Relaxed point defects in NbIrGe (Pnma)

Each is one defect in a periodic cell, named by the atoms that it adds and removes. Nearby atoms may have rearranged, and its site needn't be the most stable one. Unless it was free, the lattice is the bulk crystal's, which may come from another functional.

One Nb vacancy (Ge16Ir16Nb15), relaxed in r2SCAN:
47
Lattice="-6.4907 0 7.4107 -6.4907 0 -7.4107 6.4907 -7.7736 0" pbc="T T T"
Ge -1.592 -4.936 -6.489
Nb -3.112 -2.9 -5.072
Ge -5.047 -0.86 -4.73
Ir -0.967 -4.794 -4.147
Ir -7.458 -1.036 -4.147
Ir -5.521 -2.883 -3.306
Ir 0.999 -6.802 -3.164
Ge -1.46 -6.802 -2.819
Ge -1.599 -2.917 -2.81
Nb -3.418 -4.986 -2.37
Nb -3.435 -0.921 -2.442
Nb -9.908 -0.844 -2.37
Nb -6.626 -4.741 -1.359
Nb -0.148 -4.821 -1.315
Nb -6.639 -1.009 -1.315
Ge -4.74 -2.875 -0.969
Ge 1.697 -6.802 -0.853
Ge -4.934 -6.802 -0.688
Ir -2.334 -6.802 -0.486
Ir -8.78 -2.938 -0.474
Ir -2.29 -2.892 -0.474
Ir 4.202 -6.802 -0.449
Ir -4.163 -4.81 0.421
Ir -10.654 -1.021 0.421
Ir 2.342 -4.853 0.476
Ir -4.148 -0.978 0.476
Ge -1.689 -4.857 0.9
Ge -8.179 -0.973 0.9
Ge -1.592 -0.894 0.921
Nb -6.309 -2.918 1.286
Nb 0.181 -2.912 1.286
Nb 0.159 -6.802 1.359
Nb -3.112 -2.93 2.339
Nb -3.044 -6.802 2.404
Nb 3.413 -6.802 2.409
Ge -5.047 -4.97 2.681
Ge 1.548 -4.876 2.8
Ge -4.942 -0.954 2.8
Ir -0.935 -4.855 3.245
Ir -7.426 -0.976 3.245
Ir -5.521 -2.947 4.104
Ir 0.942 -6.802 4.263
Ge -1.599 -2.913 4.601
Ge -1.509 -6.802 4.655
Nb -3.435 -4.91 4.969
Nb -6.626 -1.089 6.052
Ge -4.74 -2.955 6.442
